Relaxed structures: I-42d CuInSe2(110) on F-43m InP(110)

1 cell of CuInSe2(110) on 2 of InP(110), with [1-1-1] along [1-1-2]; the film is strained by +1.7% and +1.4% in the plane and −1.3% along its normal. The learned potential PET-MAD placed the film on the substrate, for up to three pairs of terminations. DFT then relaxed up to 6 Å on each side of the interface, with the rest of the substrate held and the rest of the film rigid, and the same atoms of each slab alone.

The interface (11 Cu, 33 In, 22 P and 22 Se atoms), relaxed in r2SCAN+rVV10:
88
Lattice="4.162 5.886 0 -4.162 5.886 0 0 0 57.6" pbc="T T F"
P -2.083 4.235 7.087
P 2.079 4.235 7.087
In -0.003 5.468 7.748
In -0.003 11.354 7.748
In -2.079 8.816 9.307
In 2.084 8.816 9.307
P 0.002 1.466 9.407
P 0.002 7.352 9.407
P -2.08 4.383 11.441
P 2.082 4.383 11.441
In 0.002 5.865 11.501
In 0.002 11.752 11.501
P 0 1.472 13.547
In -2.081 2.943 13.547
In 2.081 2.943 13.547
P 0 7.358 13.547
In 0 0 15.628
P -2.081 4.415 15.628
P 2.081 4.415 15.628
In 0 5.886 15.628
P 0 1.472 17.709
In -2.081 2.943 17.709
In 2.081 2.943 17.709
P 0 7.358 17.709
In 0 0 19.79
P -2.081 4.415 19.79
P 2.081 4.415 19.79
In 0 5.886 19.79
P 0 1.472 21.872
In -2.081 2.943 21.872
In 2.081 2.943 21.872
P 0 7.358 21.872
P -2.082 4.419 23.944
In 0.005 5.886 23.949
In 4.154 5.881 23.941
P 2.078 4.405 23.959
P 0.008 1.482 26.014
P -0.014 7.356 26.031
In 2.072 8.806 26.001
In 2.083 2.979 26.084
In 4.079 5.778 27.986
P -2.079 4.424 28.073
In 0.074 5.822 28.061
P 2.072 4.293 28.248
Cu -1.995 8.852 30.032
Se 0.119 1.53 30.132
In 1.995 8.813 30.102
Se -0.127 7.303 30.255
Se 1.937 4.359 32.038
Cu -0.013 5.806 32.148
In -0.028 11.659 32.204
Se -1.974 4.37 32.283
Se 0.102 7.306 34.052
In -2.096 8.743 34.179
Cu 2.05 8.747 34.175
Se -0.148 1.433 34.303
Se -2.223 4.367 36.072
In -0.019 5.806 36.192
Cu -0.021 11.692 36.193
Se 2.184 4.366 36.315
Se 0.104 1.424 38.089
Cu -2.101 8.75 38.213
In 2.062 8.748 38.212
Se -0.143 7.309 38.332
Se 1.939 4.367 40.11
Cu -0.021 5.806 40.23
In -0.019 11.692 40.23
Se -1.978 4.366 40.353
Se 0.104 7.31 42.127
In -2.1 8.748 42.25
Cu 2.062 8.75 42.251
Se -0.143 1.423 42.37
Se -2.223 4.367 44.148
In -0.019 5.806 44.267
Cu -0.021 11.692 44.268
Se 2.184 4.366 44.391
Se 0.104 1.421 46.153
Cu -2.112 8.761 46.326
In 2.09 8.767 46.295
Se -0.128 7.341 46.398
Se 1.845 4.45 48.169
In -0.073 11.649 48.282
Se -1.963 4.444 48.395
Cu -0.07 6.067 48.465
In -1.967 8.272 49.683
Cu 2.027 8.362 49.692
Se -0.101 1.397 50.384
Se 0.159 7.231 50.53

The strained slab of I-42d CuInSe2(110) alone (11 Cu, 11 In and 22 Se atoms), relaxed in r2SCAN+rVV10:
44
Lattice="4.162 5.886 0 -4.162 5.886 0 0 0 34.56" pbc="T T F"
Se -0.216 7.239 6.987
Se 0.056 1.416 7.125
In 1.914 8.277 7.817
Cu -2.081 8.365 7.81
Cu 0.033 6.052 9.033
Se 1.923 4.443 9.115
In 0.03 11.66 9.222
Se -1.889 4.45 9.342
Se 0.091 7.34 11.105
In 2.035 2.879 11.219
Cu 2.072 8.768 11.186
Se -0.147 1.421 11.355
Se -2.224 4.369 13.122
In -0.02 5.809 13.242
Cu -0.022 11.694 13.242
Se 2.183 4.369 13.365
Se 0.103 1.426 15.139
Cu -2.102 8.752 15.263
In 2.061 8.751 15.262
Se -0.144 7.311 15.382
Se 1.938 4.369 17.16
Cu -0.022 5.809 17.28
In -0.02 11.694 17.28
Se -1.979 4.369 17.403
Se 0.103 7.312 19.177
In -2.101 8.751 19.3
Cu 2.06 8.752 19.301
Se -0.144 1.425 19.42
Se -2.224 4.369 21.198
In -0.02 5.809 21.317
Cu -0.022 11.694 21.318
Se 2.183 4.369 21.441
Se 0.103 1.423 23.203
In 2.089 8.769 23.345
Se -0.129 7.343 23.448
Cu -2.113 8.763 23.376
Se 1.844 4.452 25.219
In -0.074 11.651 25.331
Se -1.964 4.446 25.445
Cu -0.071 6.069 25.515
In -1.968 8.274 26.733
Cu 2.026 8.364 26.742
Se -0.102 1.399 27.434
Se 0.158 7.233 27.58
